Relaxed structures from a DFT study of Fe on Mo's site beside an adatom of H in free-standing monolayer 2H-MoS2

They can include metastable forms and reference structures, such as a clean host or a free molecule. Learned potentials proposed many of the starting structures, and made any amorphous part.

A slab (FeHMo35S72, net moment 5 μB), relaxed in r2SCAN+rVV10:
109
Lattice="19.0338 0 0 -9.5169 16.4837 0 0 0 19" pbc="T T F"
S 0.015 1.848 7.336
S 6.372 1.835 7.337
S 3.217 1.852 7.312
S -1.589 4.606 7.328
S 1.6 4.608 7.317
S 4.776 4.597 7.337
S -0.001 7.335 7.345
S 3.176 7.338 7.345
S -3.168 12.812 7.348
S -7.861 15.55 7.297
S -4.717 15.559 7.324
S -1.573 15.562 7.348
S 9.53 1.83 7.357
S 12.692 1.82 7.381
S 15.863 1.785 7.415
S 7.944 4.585 7.35
S 11.109 4.576 7.363
S 14.274 4.565 7.367
S -3.179 7.327 7.355
S 6.351 7.336 7.356
S 9.519 7.331 7.363
S 12.687 7.325 7.36
S -4.764 10.071 7.356
S -1.59 10.071 7.352
S 1.582 10.075 7.357
S 4.752 10.073 7.369
S 7.924 10.08 7.383
S 11.093 10.078 7.37
S -6.346 12.813 7.352
S 0 12.815 7.359
S 3.166 12.814 7.386
S 6.333 12.818 7.413
S 9.476 12.832 7.405
S 4.732 15.543 7.404
S 1.581 15.559 7.373
S 7.993 15.615 7.659
Fe 0.374 0.118 8.791
Mo 3.236 0.019 8.868
Mo 6.361 -0.001 8.896
Mo 11.103 2.746 8.924
Mo 14.27 2.746 8.938
Mo -1.584 2.815 8.894
Mo 1.638 2.786 8.863
Mo 4.783 2.759 8.884
Mo 7.942 2.751 8.904
Mo -3.17 5.496 8.912
Mo 0.005 5.498 8.893
Mo 3.177 5.505 8.893
Mo 6.353 5.5 8.903
Mo 9.522 5.497 8.914
Mo 12.692 5.495 8.919
Mo -4.76 8.242 8.914
Mo -1.589 8.242 8.907
Mo 1.585 8.24 8.906
Mo 4.754 8.236 8.914
Mo 7.932 8.24 8.923
Mo 11.105 8.241 8.919
Mo -6.343 10.989 8.917
Mo -3.174 10.985 8.909
Mo -0.008 10.983 8.913
Mo 3.158 10.975 8.929
Mo 6.321 10.969 8.947
Mo 9.516 10.984 8.941
Mo -4.75 13.737 8.899
Mo -1.588 13.732 8.909
Mo 1.569 13.726 8.93
Mo 11.11 13.719 8.911
Mo -0.007 16.481 8.916
Mo 3.142 16.474 8.949
Mo 4.729 13.717 8.969
Mo 7.885 13.655 9.023
Mo 6.225 16.44 9.014
S 0.017 1.759 10.346
S 3.199 1.845 10.428
S 1.596 4.578 10.447
S 4.765 4.582 10.448
S -7.931 15.604 10.395
S 6.353 1.836 10.451
S 9.511 1.833 10.471
S 12.675 1.838 10.493
S 15.878 1.853 10.486
S -1.568 4.599 10.472
S 7.933 4.58 10.463
S 11.103 4.583 10.474
S 14.278 4.588 10.478
S -3.171 7.328 10.467
S 0.001 7.322 10.457
S 3.167 7.317 10.463
S 6.343 7.318 10.47
S 9.52 7.322 10.475
S 12.692 7.327 10.474
S 4.734 10.043 10.489
S -4.757 10.074 10.47
S -1.593 10.067 10.467
S 1.569 10.058 10.474
S 7.928 10.056 10.491
S 11.114 10.066 10.481
S -6.333 12.83 10.466
S -3.175 12.819 10.462
S -0.02 12.809 10.475
S 3.131 12.792 10.499
S 6.286 12.752 10.543
S 9.546 12.804 10.51
S -4.744 15.575 10.45
S -1.594 15.565 10.465
S 1.546 15.558 10.489
S 4.656 15.537 10.551
S 7.828 15.507 10.631
H 7.116 15.085 11.703

A slab (FeHMo35S72, charge +1), relaxed in r2SCAN+rVV10:
109
Lattice="19.0338 0 0 -9.5169 16.4837 0 0 0 19" pbc="T T F"
S 0.007 1.808 7.334
S 3.191 1.841 7.307
S 6.359 1.835 7.335
S 1.586 4.589 7.323
S 4.77 4.588 7.335
S -0.003 7.324 7.347
S 3.178 7.331 7.348
S -3.175 12.817 7.348
S -7.947 15.585 7.334
S -4.748 15.561 7.323
S -1.578 15.569 7.348
S 9.53 1.833 7.359
S 12.704 1.828 7.391
S 15.86 1.775 7.427
S -1.591 4.551 7.363
S 7.941 4.584 7.353
S 11.11 4.577 7.37
S 14.276 4.559 7.379
S -3.178 7.314 7.363
S 6.354 7.335 7.36
S 9.519 7.331 7.37
S 12.685 7.323 7.37
S -4.771 10.073 7.363
S -1.589 10.071 7.355
S 1.592 10.077 7.359
S 4.77 10.085 7.375
S 7.936 10.087 7.391
S 11.087 10.083 7.38
S -6.37 12.829 7.363
S 0.007 12.823 7.359
S 3.189 12.83 7.388
S 9.468 12.846 7.427
S 6.37 12.852 7.441
S 1.603 15.57 7.375
S 4.8 15.573 7.441
S 8.026 15.622 7.609
Fe 0.167 0.096 8.735
Mo 3.175 0.004 8.861
Mo 6.34 0.004 8.892
Mo 9.515 0.002 8.916
Mo -1.573 2.723 8.93
Mo 1.591 2.746 8.861
Mo 7.934 2.748 8.905
Mo 11.104 2.748 8.931
Mo 4.765 2.75 8.882
Mo 0.005 5.485 8.898
Mo 3.175 5.487 8.892
Mo 6.348 5.495 8.905
Mo 9.519 5.495 8.921
Mo 12.691 5.492 8.929
Mo 15.863 5.482 8.922
Mo -1.587 8.236 8.909
Mo 1.586 8.236 8.905
Mo 4.76 8.238 8.916
Mo 7.933 8.241 8.931
Mo 11.103 8.243 8.93
Mo 14.274 8.24 8.92
Mo -3.177 10.99 8.909
Mo -0.002 10.987 8.912
Mo 3.171 10.986 8.929
Mo 12.68 10.995 8.923
Mo -4.763 13.744 8.898
Mo -1.59 13.738 8.906
Mo 1.584 13.736 8.929
Mo -7.945 13.759 8.931
Mo 12.685 0.004 8.954
Mo 14.281 2.744 8.959
Mo 6.346 10.982 8.954
Mo 9.517 10.994 8.959
Mo 4.752 13.732 8.978
Mo 7.92 13.732 9.06
Mo 6.336 16.476 9.06
S 0.02 1.702 10.342
S -8.034 15.649 10.341
S 3.17 1.829 10.425
S 1.589 4.555 10.443
S -4.777 15.58 10.444
S 6.338 1.833 10.45
S 9.506 1.832 10.474
S 12.676 1.841 10.506
S 15.874 1.862 10.54
S -1.564 4.57 10.467
S 4.757 4.571 10.45
S 7.926 4.575 10.467
S 11.099 4.582 10.484
S 14.279 4.591 10.494
S -3.167 7.322 10.472
S 0.003 7.315 10.459
S 3.168 7.31 10.459
S 6.34 7.315 10.474
S 9.518 7.32 10.484
S 12.692 7.327 10.482
S -4.758 10.078 10.473
S -1.59 10.07 10.465
S 1.577 10.061 10.47
S 4.745 10.051 10.488
S 7.934 10.056 10.506
S 11.116 10.069 10.495
S -6.34 12.842 10.468
S -3.18 12.827 10.459
S -0.015 12.817 10.47
S 3.145 12.804 10.503
S 6.308 12.769 10.542
S 9.55 12.815 10.541
S -1.601 15.571 10.459
S 1.561 15.566 10.488
S 4.696 15.561 10.541
S 7.805 15.494 10.817
H 6.906 14.975 11.693

A slab (FeHMo35S72, charge +1, net moment 2 μB), relaxed in r2SCAN+rVV10:
109
Lattice="19.0338 0 0 -9.5169 16.4837 0 0 0 19" pbc="T T F"
S 0.017 1.805 7.34
S 3.192 1.841 7.306
S 6.364 1.837 7.317
S 9.525 1.835 7.337
S -1.594 4.552 7.342
S 1.586 4.589 7.314
S 4.769 4.589 7.32
S 7.938 4.587 7.332
S 11.103 4.582 7.344
S -3.177 7.314 7.338
S -0.003 7.319 7.332
S 3.176 7.329 7.332
S 6.351 7.337 7.338
S 9.515 7.335 7.343
S 12.683 7.328 7.342
S -4.765 10.069 7.337
S -1.586 10.065 7.334
S 1.591 10.072 7.341
S 11.089 10.084 7.348
S -6.349 12.82 7.336
S -3.162 12.81 7.325
S 0.009 12.816 7.339
S -7.864 15.57 7.3
S -4.709 15.554 7.302
S -1.568 15.565 7.327
S 12.685 1.828 7.365
S 15.836 1.799 7.392
S 14.267 4.57 7.353
S 4.764 10.082 7.355
S 7.93 10.088 7.364
S 3.182 12.826 7.368
S 6.352 12.845 7.409
S 9.475 12.853 7.387
S 1.593 15.566 7.352
S 4.769 15.575 7.407
S 8.034 15.649 7.646
Fe 0.3 0.093 8.789
Mo 6.361 0.003 8.875
Mo 9.515 0.002 8.896
Mo 12.666 0 8.932
Mo 17.416 2.732 8.912
Mo 1.592 2.763 8.863
Mo 4.773 2.751 8.868
Mo 7.934 2.752 8.885
Mo 11.095 2.753 8.906
Mo 14.258 2.753 8.93
Mo 0.002 5.482 8.885
Mo 3.176 5.488 8.879
Mo 6.348 5.499 8.886
Mo 9.517 5.501 8.896
Mo 12.683 5.5 8.902
Mo 15.86 5.486 8.9
Mo -1.589 8.233 8.89
Mo 1.585 8.234 8.89
Mo 4.759 8.238 8.897
Mo 7.931 8.245 8.906
Mo 11.101 8.248 8.901
Mo 14.273 8.24 8.895
Mo -3.173 10.985 8.888
Mo -0.002 10.982 8.893
Mo 3.168 10.983 8.911
Mo 6.341 10.983 8.931
Mo 9.517 10.998 8.924
Mo 12.685 10.991 8.895
Mo -7.921 13.747 8.898
Mo -4.743 13.737 8.878
Mo -1.584 13.733 8.886
Mo 1.579 13.734 8.91
Mo -6.287 16.466 8.851
Mo 15.788 0.024 9.025
Mo 4.744 13.735 8.954
Mo 7.905 13.716 9.011
S 0.02 1.742 10.359
S 3.184 1.828 10.411
S 6.347 1.835 10.434
S 1.589 4.567 10.437
S 4.762 4.573 10.435
S 7.928 4.581 10.446
S -0.001 7.315 10.443
S 3.169 7.313 10.444
S -4.757 10.074 10.448
S -1.59 10.065 10.446
S -6.328 12.831 10.443
S -3.169 12.817 10.441
S -7.914 15.61 10.37
S -4.732 15.567 10.434
S -1.588 15.566 10.443
S 9.505 1.835 10.453
S 12.661 1.844 10.48
S 15.838 1.88 10.515
S -1.576 4.57 10.454
S 11.095 4.588 10.459
S 14.266 4.599 10.467
S -3.172 7.322 10.451
S 6.343 7.319 10.454
S 9.518 7.326 10.458
S 12.688 7.332 10.456
S 1.576 10.059 10.454
S 4.745 10.052 10.468
S 7.936 10.062 10.477
S 11.112 10.073 10.464
S -0.013 12.812 10.453
S 3.143 12.803 10.481
S 6.304 12.775 10.518
S 9.544 12.822 10.498
S 1.554 15.564 10.47
S 4.675 15.561 10.53
S 7.822 15.534 10.681
H 7.063 15.066 11.7

A slab (FeHMo35S72, charge +1), relaxed in r2SCAN+rVV10:
109
Lattice="19.0338 0 0 -9.5169 16.4837 0 0 0 19" pbc="T T F"
S 9.517 12.796 7.646
S 6.323 1.84 7.726
S 9.517 1.836 7.713
S 12.711 1.84 7.726
S 4.746 4.562 7.737
S 7.925 4.571 7.711
S 11.109 4.571 7.711
S 14.288 4.562 7.737
S -3.165 7.308 7.717
S 0 7.303 7.736
S 3.165 7.308 7.717
S 6.339 7.309 7.698
S 9.517 7.31 7.691
S 12.695 7.309 7.698
S -4.755 10.064 7.685
S -1.584 10.065 7.699
S 1.585 10.065 7.699
S 4.755 10.064 7.685
S 7.927 10.055 7.672
S 11.107 10.055 7.672
S -6.334 12.812 7.662
S -3.172 12.825 7.687
S 0 12.825 7.694
S 3.172 12.825 7.687
S 6.334 12.812 7.662
S -7.951 15.569 7.679
S -4.78 15.588 7.707
S -1.593 15.579 7.704
S 1.593 15.58 7.704
S 4.781 15.588 7.707
S 7.951 15.569 7.679
S 3.114 1.863 7.784
S 15.921 1.863 7.784
S -1.566 4.536 7.799
S 1.566 4.536 7.799
S 0 1.716 7.996
Fe 9.517 16.268 9.08
Mo 7.931 8.235 9.243
Mo 11.103 8.235 9.243
Mo -3.176 10.992 9.244
Mo 3.177 10.992 9.244
Mo 6.351 10.987 9.23
Mo 9.517 10.977 9.219
Mo 12.684 10.987 9.23
Mo -4.768 13.734 9.238
Mo -1.59 13.74 9.249
Mo 1.59 13.74 9.249
Mo 4.768 13.734 9.239
Mo 7.933 13.724 9.202
Mo 11.101 13.724 9.202
Mo 3.148 -0.002 9.279
Mo 6.335 0.003 9.266
Mo 9.517 0.001 9.262
Mo 12.7 0.003 9.266
Mo 15.886 -0.002 9.279
Mo 4.751 2.742 9.309
Mo 7.928 2.745 9.273
Mo 11.106 2.745 9.273
Mo 14.283 2.742 9.31
Mo 0 5.506 9.334
Mo 3.18 5.499 9.3
Mo 6.345 5.491 9.272
Mo 9.517 5.489 9.261
Mo 12.689 5.491 9.273
Mo 15.854 5.499 9.301
Mo -1.588 8.246 9.272
Mo 1.588 8.246 9.272
Mo 4.763 8.242 9.254
Mo 14.272 8.242 9.254
Mo 0 10.993 9.251
Mo -1.587 2.764 9.432
Mo 1.587 2.764 9.431
S -8.04 15.602 10.687
S 8.041 15.602 10.688
S 6.355 1.821 10.84
S 9.517 1.827 10.825
S 12.679 1.821 10.84
S 7.936 4.58 10.825
S 11.098 4.58 10.825
S 6.352 7.335 10.813
S 9.517 7.33 10.805
S 12.682 7.335 10.813
S -3.187 7.354 10.83
S 0 7.368 10.85
S 3.187 7.354 10.83
S -4.769 10.083 10.797
S -1.592 10.091 10.81
S 1.592 10.091 10.81
S 4.769 10.083 10.797
S 7.936 10.074 10.787
S 11.099 10.074 10.787
S -6.363 12.823 10.783
S -3.182 12.822 10.799
S 0 12.825 10.804
S 3.182 12.822 10.799
S 6.364 12.823 10.783
S 9.517 12.814 10.764
S -4.771 15.549 10.811
S 4.772 15.549 10.812
S -1.59 15.563 10.814
S 1.59 15.563 10.815
S 3.192 1.802 10.898
S 15.842 1.802 10.898
S 4.776 4.586 10.851
S 14.258 4.586 10.852
S -1.622 4.661 10.902
S 1.623 4.661 10.902
S 0 2.252 11.308
H 0.001 0.909 11.354

A slab (FeHMo35S72, charge +1, net moment 2 μB), relaxed in r2SCAN+rVV10:
109
Lattice="19.0338 0 0 -9.5169 16.4837 0 0 0 19" pbc="T T F"
S 6.343 7.314 7.75
S 9.522 7.312 7.744
S -4.757 10.067 7.745
S 4.747 10.057 7.738
S 7.927 10.051 7.728
S 11.107 10.057 7.732
S -6.339 12.817 7.729
S -3.179 12.828 7.747
S -0.008 12.824 7.747
S 3.159 12.817 7.737
S 6.309 12.784 7.714
S 9.516 12.797 7.718
S 7.903 15.511 7.719
S 6.338 1.842 7.773
S 9.523 1.835 7.758
S 12.712 1.838 7.767
S 3.146 1.874 7.825
S 15.925 1.854 7.818
S -1.561 4.547 7.844
S 1.583 4.557 7.839
S 4.756 4.58 7.785
S 7.934 4.575 7.759
S 11.114 4.572 7.758
S 14.294 4.566 7.783
S -3.164 7.312 7.771
S 0 7.308 7.79
S 3.166 7.318 7.767
S 12.698 7.312 7.752
S -1.589 10.068 7.754
S 1.578 10.066 7.752
S -7.965 15.574 7.764
S -4.779 15.591 7.76
S -1.594 15.578 7.754
S 1.587 15.575 7.751
S 4.761 15.573 7.751
S 0.024 1.701 8.092
Fe 9.44 16.182 9.202
Mo 3.179 0.034 9.335
Mo 6.34 0.004 9.318
Mo 9.517 0.002 9.31
Mo 12.693 0.001 9.311
Mo 7.94 2.748 9.319
Mo 11.112 2.744 9.317
Mo 14.288 2.738 9.347
Mo 6.355 5.497 9.322
Mo 9.524 5.49 9.31
Mo 12.694 5.49 9.321
Mo -1.589 8.248 9.327
Mo 1.588 8.249 9.326
Mo 4.762 8.242 9.307
Mo 7.934 8.234 9.297
Mo 11.106 8.234 9.298
Mo 14.272 8.241 9.31
Mo -3.178 10.993 9.303
Mo -0.005 10.994 9.306
Mo 3.168 10.988 9.298
Mo 6.34 10.971 9.286
Mo 9.513 10.972 9.28
Mo 12.682 10.988 9.292
Mo -4.771 13.742 9.301
Mo -1.592 13.742 9.304
Mo 1.583 13.738 9.3
Mo 4.752 13.721 9.291
Mo 7.889 13.691 9.264
Mo 11.108 13.722 9.279
Mo 6.349 16.466 9.317
Mo 4.772 2.758 9.354
Mo -3.175 5.499 9.351
Mo 0.008 5.507 9.384
Mo 3.186 5.516 9.351
Mo -1.586 2.771 9.459
Mo 1.644 2.8 9.475
S 7.932 10.067 10.845
S 11.097 10.07 10.847
S 6.33 12.794 10.845
S 9.507 12.806 10.826
S 7.951 15.525 10.786
S -8.011 15.594 10.782
S 3.23 1.824 10.947
S 6.37 1.828 10.886
S 9.525 1.828 10.872
S 12.685 1.821 10.882
S 15.85 1.799 10.929
S 4.787 4.599 10.899
S 7.945 4.581 10.874
S 11.104 4.577 10.873
S 14.263 4.579 10.896
S -1.613 4.651 10.949
S 6.355 7.335 10.865
S 9.521 7.326 10.858
S 12.685 7.33 10.867
S -3.185 7.35 10.884
S 0 7.367 10.902
S 3.189 7.361 10.886
S -4.769 10.082 10.856
S -1.594 10.091 10.868
S 1.586 10.09 10.866
S 4.759 10.075 10.854
S -6.358 12.822 10.85
S -3.182 12.826 10.857
S -0.005 12.827 10.859
S 3.168 12.818 10.854
S 4.757 15.544 10.859
S -4.767 15.56 10.874
S -1.587 15.567 10.867
S 1.587 15.564 10.863
S 1.634 4.677 10.963
H 0.042 0.845 11.276
S 0.03 2.196 11.286

A slab (FeHMo35S72, charge +1, net moment 4 μB), relaxed in r2SCAN+rVV10:
109
Lattice="19.0338 0 0 -9.5169 16.4837 0 0 0 19" pbc="T T F"
S 3.198 1.845 7.289
S 6.367 1.834 7.315
S 9.526 1.831 7.34
S 0.014 1.865 7.297
S -1.599 4.596 7.315
S 1.596 4.619 7.292
S 4.772 4.593 7.314
S 7.939 4.584 7.331
S 11.103 4.577 7.346
S -3.18 7.326 7.336
S -0.002 7.335 7.326
S 3.178 7.34 7.327
S 6.35 7.335 7.338
S 9.515 7.329 7.345
S 12.684 7.325 7.342
S -4.762 10.068 7.336
S -1.585 10.072 7.334
S 1.591 10.079 7.341
S -6.344 12.805 7.33
S -3.162 12.811 7.328
S 0.009 12.819 7.343
S -7.853 15.543 7.28
S -4.711 15.552 7.3
S -1.568 15.564 7.33
S 12.685 1.824 7.368
S 15.843 1.796 7.396
S 14.265 4.571 7.351
S 4.76 10.08 7.356
S 7.923 10.077 7.369
S 11.092 10.072 7.351
S 3.185 12.826 7.377
S 6.356 12.834 7.414
S 9.474 12.822 7.389
S 1.594 15.564 7.36
S 4.769 15.563 7.412
S 8.063 15.646 7.681
Fe 0.38 0.156 8.736
Mo 1.598 2.794 8.832
Mo -6.295 16.471 8.839
Mo 6.357 0.002 8.876
Mo 9.514 0.001 8.9
Mo 12.669 0 8.938
Mo 11.096 2.749 8.909
Mo 4.772 2.752 8.859
Mo 7.934 2.75 8.886
Mo 14.263 2.752 8.927
Mo 17.419 2.793 8.881
Mo 0.005 5.493 8.872
Mo 3.177 5.501 8.871
Mo 6.348 5.496 8.885
Mo 9.517 5.495 8.897
Mo 12.685 5.498 8.902
Mo 15.858 5.496 8.894
Mo -1.589 8.241 8.888
Mo 1.586 8.24 8.887
Mo 4.757 8.237 8.898
Mo 7.93 8.236 8.908
Mo 11.102 8.238 8.902
Mo 14.273 8.24 8.895
Mo -6.342 10.984 8.897
Mo -3.173 10.984 8.89
Mo -0.002 10.985 8.896
Mo 3.167 10.981 8.915
Mo 6.33 10.973 8.937
Mo 9.517 10.977 8.927
Mo -4.748 13.734 8.877
Mo -1.584 13.733 8.89
Mo 1.578 13.732 8.916
Mo 11.104 13.701 8.892
Mo 15.778 0 9.026
Mo 4.75 13.729 8.963
Mo 7.913 13.667 9.03
S 0.017 1.759 10.32
S 3.174 1.835 10.392
S 6.342 1.836 10.431
S -1.572 4.593 10.448
S 1.592 4.578 10.425
S 4.759 4.573 10.428
S 7.926 4.578 10.446
S -3.171 7.328 10.45
S 0 7.319 10.437
S 3.168 7.316 10.443
S -1.59 10.068 10.448
S -6.329 12.824 10.446
S -3.173 12.819 10.442
S -7.943 15.601 10.352
S -4.748 15.57 10.428
S -1.594 15.567 10.446
S 9.503 1.835 10.456
S 12.665 1.845 10.483
S 15.857 1.879 10.494
S 11.096 4.585 10.459
S 14.269 4.598 10.464
S 6.34 7.314 10.454
S 9.518 7.319 10.46
S 12.69 7.328 10.458
S 4.739 10.045 10.475
S 7.93 10.049 10.48
S -4.755 10.071 10.452
S 1.574 10.059 10.457
S 11.117 10.06 10.465
S -0.015 12.812 10.458
S 3.142 12.8 10.487
S 6.301 12.757 10.536
S 9.557 12.787 10.506
S 1.553 15.563 10.475
S 4.676 15.555 10.539
S 7.843 15.518 10.665
H 7.112 15.086 11.72

A slab (FeHMo35S72, charge +2, net moment 1 μB), relaxed in HSE06:
109
Lattice="18.902 0 0 -9.451 16.3696 0 0 0 19" pbc="T T F"
S 0.029 1.84 7.316
S 3.177 1.834 7.3
S 6.322 1.827 7.312
S 9.463 1.822 7.33
S -1.579 4.536 7.331
S 11.03 4.546 7.336
S 14.172 4.535 7.342
S 1.586 4.58 7.302
S 4.743 4.561 7.312
S 7.888 4.554 7.325
S -3.157 7.267 7.331
S -0.003 7.278 7.322
S 3.157 7.285 7.323
S 6.31 7.283 7.33
S 9.453 7.279 7.336
S 12.597 7.273 7.334
S -4.735 10.002 7.331
S -1.579 10.001 7.326
S 1.577 10.006 7.332
S 4.729 10.008 7.347
S 11.014 10.006 7.342
S -6.313 12.734 7.33
S -3.149 12.727 7.322
S 0.003 12.732 7.332
S -7.844 15.475 7.316
S -4.691 15.452 7.301
S -1.563 15.461 7.323
S 1.581 15.461 7.347
S 12.605 1.815 7.358
S 15.741 1.773 7.388
S 7.875 10.008 7.357
S 3.156 12.735 7.36
S 6.299 12.736 7.396
S 9.406 12.745 7.388
S 4.729 15.457 7.397
S 7.932 15.492 7.593
Fe 0.218 0.126 8.792
Mo 1.595 2.771 8.846
Mo -6.254 16.365 8.846
Mo 6.309 0.007 8.864
Mo 9.449 0.004 8.883
Mo 12.584 0.001 8.918
Mo -1.57 2.73 8.892
Mo 4.744 2.739 8.856
Mo 7.884 2.733 8.872
Mo 11.024 2.732 8.892
Mo 14.173 2.732 8.913
Mo 15.749 5.448 8.883
Mo 0.006 5.456 8.869
Mo 3.161 5.46 8.864
Mo 6.309 5.46 8.872
Mo 9.455 5.459 8.882
Mo 12.601 5.457 8.887
Mo -1.579 8.18 8.874
Mo 1.574 8.182 8.874
Mo 4.728 8.18 8.883
Mo 7.878 8.181 8.892
Mo 11.027 8.184 8.887
Mo 14.173 8.182 8.88
Mo -3.156 10.912 8.874
Mo -0.005 10.91 8.878
Mo 3.144 10.905 8.895
Mo 6.293 10.897 8.917
Mo 9.452 10.908 8.912
Mo 12.593 10.915 8.883
Mo -7.871 13.644 8.892
Mo -4.723 13.646 8.868
Mo -1.578 13.642 8.874
Mo 1.566 13.639 8.895
Mo 4.71 13.632 8.938
Mo 7.836 13.587 9
Mo 6.235 16.361 9.001
S 0.037 1.789 10.362
S 3.167 1.828 10.393
S 6.306 1.826 10.415
S 9.443 1.823 10.433
S 4.735 4.548 10.415
S 7.878 4.548 10.425
S -1.562 4.552 10.43
S 1.587 4.558 10.417
S 11.023 4.553 10.437
S 14.173 4.562 10.446
S -3.15 7.274 10.427
S -0.001 7.273 10.421
S 3.149 7.269 10.422
S 6.301 7.266 10.433
S 9.455 7.269 10.437
S 12.603 7.276 10.435
S -4.727 10.004 10.427
S -1.582 9.999 10.423
S 1.562 9.992 10.432
S 4.708 9.977 10.448
S 11.037 9.993 10.445
S -6.289 12.741 10.43
S -3.153 12.732 10.421
S -0.017 12.726 10.432
S -7.883 15.506 10.361
S -4.71 15.464 10.416
S -1.582 15.462 10.422
S 1.544 15.458 10.448
S 12.583 1.833 10.458
S 15.746 1.849 10.48
S 7.879 9.98 10.457
S 3.117 12.712 10.459
S 6.248 12.668 10.502
S 9.474 12.711 10.48
S 4.644 15.446 10.502
S 7.755 15.39 10.656
H 7.012 14.961 11.7

A slab (FeHMo35S72, charge +2, net moment 1 μB), relaxed in HSE06:
109
Lattice="18.902 0 0 -9.451 16.3696 0 0 0 19" pbc="T T F"
S 0.027 1.836 7.713
S 3.177 1.834 7.692
S 6.323 1.827 7.703
S 9.466 1.823 7.723
S -1.58 4.534 7.726
S 11.033 4.547 7.73
S 14.175 4.53 7.741
S 1.586 4.578 7.695
S 4.744 4.562 7.703
S 7.891 4.555 7.716
S -3.157 7.267 7.725
S -0.002 7.278 7.715
S 3.159 7.286 7.715
S 6.312 7.286 7.723
S 9.455 7.281 7.731
S 12.598 7.273 7.73
S -4.736 10.002 7.726
S -1.578 10.002 7.72
S 1.579 10.008 7.726
S 4.731 10.012 7.742
S 11.011 10.011 7.742
S -6.315 12.734 7.727
S -3.15 12.728 7.715
S 0.006 12.733 7.726
S -7.848 15.475 7.714
S -4.694 15.454 7.695
S -1.562 15.462 7.715
S 1.585 15.46 7.741
S 12.612 1.816 7.755
S 15.747 1.761 7.798
S 7.879 10.014 7.756
S 3.162 12.738 7.762
S 6.307 12.748 7.812
S 9.399 12.755 7.799
S 4.744 15.457 7.811
S 7.927 15.489 8.009
Mo 3.196 -0.001 9.24
Fe 0.205 0.119 9.181
Mo 4.745 2.739 9.248
Mo 1.597 2.768 9.239
Mo 6.31 0.008 9.256
Mo 9.449 0.005 9.274
Mo 12.584 0.003 9.315
Mo -1.57 2.732 9.291
Mo 7.885 2.734 9.264
Mo 11.027 2.733 9.286
Mo 14.177 2.729 9.315
Mo 15.75 5.449 9.279
Mo 0.007 5.456 9.262
Mo 3.162 5.46 9.256
Mo 6.31 5.461 9.264
Mo 9.457 5.46 9.275
Mo 12.603 5.457 9.283
Mo -1.578 8.181 9.268
Mo 1.575 8.182 9.266
Mo 4.729 8.181 9.275
Mo 7.88 8.183 9.287
Mo 11.028 8.185 9.283
Mo 14.174 8.183 9.275
Mo -3.155 10.912 9.268
Mo -0.004 10.91 9.272
Mo 3.145 10.906 9.292
Mo 6.295 10.896 9.316
Mo 9.453 10.912 9.316
Mo 12.595 10.915 9.28
Mo -7.87 13.643 9.292
Mo -4.723 13.647 9.262
Mo -1.578 13.643 9.266
Mo 1.567 13.64 9.292
Mo 4.71 13.632 9.348
Mo 7.843 13.597 9.429
Mo 6.246 16.362 9.428
S 0.034 1.793 10.756
S 3.17 1.83 10.787
S 6.308 1.827 10.806
S 9.444 1.824 10.825
S 4.737 4.549 10.806
S 7.879 4.549 10.817
S -1.56 4.557 10.826
S 1.589 4.558 10.809
S 11.024 4.554 10.831
S 14.175 4.564 10.843
S -3.149 7.275 10.822
S 0.001 7.273 10.814
S 3.151 7.268 10.814
S 6.302 7.266 10.825
S 9.456 7.269 10.832
S 12.604 7.277 10.83
S -4.724 10.004 10.822
S -1.581 10 10.817
S 1.562 9.991 10.826
S 4.708 9.974 10.843
S 11.04 9.993 10.844
S -6.285 12.74 10.827
S -3.152 12.733 10.814
S -0.018 12.726 10.825
S -7.882 15.503 10.756
S -4.709 15.466 10.809
S -1.581 15.464 10.814
S 1.541 15.459 10.843
S 12.582 1.834 10.855
S 15.752 1.854 10.892
S 7.88 9.979 10.856
S 6.24 12.65 10.912
S 3.111 12.709 10.861
S 9.482 12.714 10.893
S 4.624 15.448 10.911
S 7.528 15.259 11.246
H 8.694 15.932 11.308
